Relaxed structures from a DFT study of SiMe3Cl adsorbed on bare cubic TaN(100), distorted

They can include metastable forms and reference structures, such as a clean host or a free molecule. Learned potentials proposed many of the starting structures, and made any amorphous part.

A slab (C3ClH9N48SiTa48), relaxed in vdW-DF2 with the first 32 atoms held:
110
Lattice="12.7711 0 0 0 12.7711 0 0 0 26.7592" pbc="T T F"
N 0 0 5.146
N 3.193 0 5.146
N 6.385 0 5.146
N 9.578 0 5.146
Ta 1.596 1.596 5.146
Ta 4.789 1.596 5.146
Ta 7.981 1.596 5.146
Ta 11.175 1.596 5.146
N 0 3.193 5.146
N 3.193 3.193 5.146
N 6.385 3.193 5.146
N 9.578 3.193 5.146
Ta 1.596 4.789 5.146
Ta 4.789 4.789 5.146
Ta 7.981 4.789 5.146
Ta 11.175 4.789 5.146
N 0 6.385 5.146
N 3.193 6.385 5.146
N 6.385 6.385 5.146
N 9.578 6.385 5.146
Ta 1.596 7.981 5.146
Ta 4.789 7.981 5.146
Ta 7.981 7.981 5.146
Ta 11.175 7.981 5.146
N 0 9.578 5.146
N 3.193 9.578 5.146
N 6.385 9.578 5.146
N 9.578 9.578 5.146
Ta 1.596 11.175 5.146
Ta 4.789 11.175 5.146
Ta 7.981 11.175 5.146
Ta 11.175 11.175 5.146
N 4.727 1.397 7.325
N 1.661 1.804 7.322
Ta 9.653 3.313 7.331
N 1.647 4.623 7.32
N 4.748 4.971 7.324
Ta 9.496 6.264 7.331
N 4.726 7.774 7.319
N 8.041 8.094 7.34
N 1.659 8.186 7.325
Ta 9.653 9.713 7.331
N 1.648 11.006 7.329
N 4.738 11.344 7.329
Ta 9.508 12.638 7.333
Ta 0.184 0.031 7.405
Ta 2.952 0.013 7.377
N 11.123 1.491 7.355
N 8.033 1.69 7.357
Ta 3.438 3.189 7.378
Ta 6.202 3.168 7.423
N 7.897 4.623 7.387
N 11.254 4.954 7.386
Ta 0.179 6.418 7.406
Ta 2.953 6.399 7.387
N 11.117 7.886 7.354
Ta 6.202 9.547 7.406
Ta 3.433 9.566 7.377
N 7.889 11.013 7.382
N 11.272 11.338 7.387
Ta 12.717 3.206 7.502
Ta 6.44 6.365 7.503
Ta 12.722 9.595 7.51
Ta 6.436 12.753 7.511
Ta 4.944 1.447 9.544
Ta 7.842 1.431 9.547
Ta 1.445 1.73 9.546
Ta 11.32 1.756 9.543
Ta 1.438 4.687 9.534
Ta 4.949 7.846 9.533
Ta 7.845 7.825 9.534
Ta 1.441 8.123 9.546
Ta 11.317 8.146 9.544
Ta 4.933 11.264 9.55
N 3.193 3.199 9.574
N 9.613 3.192 9.599
Ta 11.316 4.653 9.572
Ta 4.918 4.865 9.574
Ta 7.832 4.929 9.579
N 3.179 6.387 9.594
N 9.542 6.38 9.602
N 3.204 9.583 9.594
N 9.61 9.586 9.602
Ta 11.319 11.045 9.575
Ta 1.454 11.083 9.551
Ta 7.841 11.304 9.572
N 3.182 12.767 9.593
N 9.552 12.765 9.603
N 12.738 0.021 9.794
N 6.438 3.159 9.785
N 12.73 6.409 9.79
N 6.423 9.557 9.791
N 0.017 3.205 10.303
N 6.398 6.405 10.295
N 0.018 9.594 10.298
N 6.371 12.751 10.299
H 1.582 6.043 12.435
H 4.01 7.898 12.422
Cl 4.662 4.39 12.46
C 1.836 5.696 13.44
C 4.368 7.528 13.388
H 5.46 7.532 13.371
H 1.473 4.671 13.549
Si 3.681 5.822 13.765
H 1.292 6.327 14.151
H 4.032 8.235 14.153
C 4.144 5.237 15.491
H 5.225 5.264 15.641
H 3.8 4.215 15.668
H 3.68 5.885 16.24

A slab (C3ClH9N48SiTa48), relaxed in rev-vdW-DF2 with the first 32 atoms held:
110
Lattice="12.4534 0 0 0 12.4534 0 0 0 26.0936" pbc="T T F"
N 0 0 5.018
N 3.113 0 5.018
N 6.226 0 5.018
N 9.339 0 5.018
Ta 1.557 1.557 5.018
Ta 4.67 1.557 5.018
Ta 7.783 1.557 5.018
Ta 10.897 1.557 5.018
N 0 3.113 5.018
N 3.113 3.113 5.018
N 6.226 3.113 5.018
N 9.339 3.113 5.018
Ta 1.557 4.67 5.018
Ta 4.67 4.67 5.018
Ta 7.783 4.67 5.018
Ta 10.897 4.67 5.018
N 0 6.226 5.018
N 3.113 6.226 5.018
N 6.226 6.226 5.018
N 9.339 6.226 5.018
Ta 1.557 7.783 5.018
Ta 4.67 7.783 5.018
Ta 7.783 7.783 5.018
Ta 10.897 7.783 5.018
N 0 9.339 5.018
N 3.113 9.339 5.018
N 6.226 9.339 5.018
N 9.339 9.339 5.018
Ta 1.557 10.897 5.018
Ta 4.67 10.897 5.018
Ta 7.783 10.897 5.018
Ta 10.897 10.897 5.018
N 1.572 1.739 7.15
N 1.552 4.481 7.137
N 7.776 4.496 7.14
N 4.7 4.839 7.072
N 10.897 4.846 7.147
N 4.657 7.604 7.149
Ta 0.114 0.006 7.246
Ta 2.937 0 7.174
N 4.644 1.385 7.15
N 10.868 1.387 7.161
N 7.798 1.721 7.152
Ta 3.291 3.137 7.184
Ta 9.489 3.128 7.161
Ta 2.97 6.19 7.183
Ta 9.175 6.208 7.163
N 10.882 7.608 7.163
N 1.597 7.941 7.161
N 7.801 7.952 7.16
Ta 3.284 9.348 7.161
Ta 9.497 9.342 7.163
N 1.567 10.72 7.154
N 7.79 10.717 7.172
N 4.649 11.079 7.162
N 10.893 11.064 7.158
Ta 9.181 12.44 7.16
Ta 6.096 3.132 7.265
Ta 12.334 3.11 7.265
Ta 0.134 6.224 7.264
Ta 6.359 6.196 7.293
Ta 6.103 9.342 7.253
Ta 12.349 9.329 7.256
Ta 6.331 12.448 7.258
Ta 1.48 1.519 9.259
Ta 4.75 1.527 9.258
Ta 7.693 1.476 9.262
Ta 10.984 1.584 9.267
Ta 10.972 4.602 9.257
Ta 1.478 4.699 9.282
Ta 7.705 7.74 9.259
Ta 1.47 7.782 9.266
Ta 10.983 7.848 9.266
Ta 4.748 7.853 9.256
Ta 10.987 10.847 9.265
Ta 1.481 10.913 9.266
Ta 4.75 10.896 9.273
Ta 7.697 10.951 9.281
N 3.098 3.066 9.388
N 9.355 3.084 9.376
Ta 4.68 4.649 9.394
Ta 7.718 4.729 9.418
N 3.09 6.265 9.402
N 9.367 6.255 9.361
N 9.348 9.346 9.426
N 3.128 9.354 9.437
N 9.339 12.443 9.428
N 3.095 12.442 9.452
N 6.247 3.088 9.558
N 12.4 6.239 9.636
N 6.147 6.257 9.598
N 0.034 3.093 9.681
N 0.04 9.347 9.73
N 6.267 9.353 9.674
N 12.423 12.445 9.683
N 6.194 12.442 9.763
H 1.682 5.337 11.538
Cl 7.998 4.761 11.805
H 1.784 3.548 11.855
Si 4.11 4.601 11.988
C 2.189 4.535 12.132
H 4.171 7.067 12.449
H 4.331 2.149 12.484
H 5.81 3.032 12.944
C 4.711 3.078 12.946
C 4.621 6.173 12.918
H 5.714 6.295 12.903
H 1.829 4.738 13.157
H 4.365 3.088 13.993
H 4.288 6.152 13.969

A slab (C3ClH9N48SiTa48), relaxed in vdW-DF2 with the first 32 atoms held:
110
Lattice="12.7711 0 0 0 12.7711 0 0 0 26.7592" pbc="T T F"
N 0 0 5.146
N 3.193 0 5.146
N 6.385 0 5.146
N 9.578 0 5.146
Ta 1.596 1.596 5.146
Ta 4.789 1.596 5.146
Ta 7.981 1.596 5.146
Ta 11.175 1.596 5.146
N 0 3.193 5.146
N 3.193 3.193 5.146
N 6.385 3.193 5.146
N 9.578 3.193 5.146
Ta 1.596 4.789 5.146
Ta 4.789 4.789 5.146
Ta 7.981 4.789 5.146
Ta 11.175 4.789 5.146
N 0 6.385 5.146
N 3.193 6.385 5.146
N 6.385 6.385 5.146
N 9.578 6.385 5.146
Ta 1.596 7.981 5.146
Ta 4.789 7.981 5.146
Ta 7.981 7.981 5.146
Ta 11.175 7.981 5.146
N 0 9.578 5.146
N 3.193 9.578 5.146
N 6.385 9.578 5.146
N 9.578 9.578 5.146
Ta 1.596 11.175 5.146
Ta 4.789 11.175 5.146
Ta 7.981 11.175 5.146
Ta 11.175 11.175 5.146
N 4.801 4.967 7.25
N 4.726 1.388 7.332
N 11.117 1.496 7.35
N 8.035 1.677 7.348
N 1.667 1.796 7.319
Ta 9.635 3.346 7.344
N 1.642 4.619 7.333
N 7.862 4.641 7.31
Ta 9.512 6.227 7.349
N 4.787 7.744 7.335
N 1.681 8.167 7.343
Ta 9.652 9.697 7.333
N 1.659 10.995 7.338
N 4.736 11.329 7.328
Ta 9.504 12.628 7.33
Ta 0.182 0.025 7.401
Ta 2.951 0.008 7.372
Ta 3.445 3.2 7.385
Ta 6.189 3.171 7.41
N 11.29 4.935 7.361
Ta 0.198 6.416 7.4
Ta 2.993 6.38 7.375
N 11.132 7.879 7.351
N 8.024 8.052 7.362
Ta 3.437 9.542 7.36
Ta 6.214 9.534 7.441
N 7.895 10.996 7.412
N 11.27 11.318 7.378
Ta 12.733 3.19 7.503
Ta 12.739 9.579 7.511
Ta 6.433 12.733 7.506
Ta 6.471 6.317 7.602
Ta 4.945 1.426 9.547
Ta 7.837 1.428 9.531
Ta 1.449 1.715 9.543
Ta 11.312 1.737 9.535
Ta 1.441 4.68 9.544
Ta 7.904 7.833 9.533
Ta 4.905 8 9.523
Ta 11.329 8.108 9.54
N 3.188 3.17 9.599
N 9.613 3.166 9.58
Ta 11.326 4.638 9.564
N 3.185 6.355 9.561
N 9.635 6.418 9.567
Ta 1.451 8.105 9.553
N 3.226 9.573 9.637
N 9.618 9.562 9.61
Ta 11.329 11.015 9.568
Ta 1.469 11.061 9.553
Ta 4.934 11.262 9.558
Ta 7.836 11.305 9.592
N 3.186 12.752 9.589
N 9.55 12.75 9.597
N 6.422 3.143 9.743
Ta 4.848 4.802 9.721
Ta 7.931 4.889 9.725
N 12.757 6.394 9.777
N 6.449 9.566 9.846
N 12.739 12.769 9.779
N 6.298 6.422 10.001
N 0.004 3.167 10.296
N 0.025 9.578 10.299
N 6.374 12.751 10.315
Cl 8.3 4.849 12.135
H 1.956 5.362 12.136
Si 4.418 4.691 12.403
H 2.099 3.623 12.497
C 2.511 4.611 12.722
H 4.697 2.219 12.824
H 4.507 7.148 12.948
H 6.199 3.081 13.197
C 5.111 3.132 13.272
C 5.001 6.251 13.344
H 6.079 6.394 13.257
H 2.276 4.826 13.771
H 4.84 3.122 14.334
H 4.748 6.182 14.408
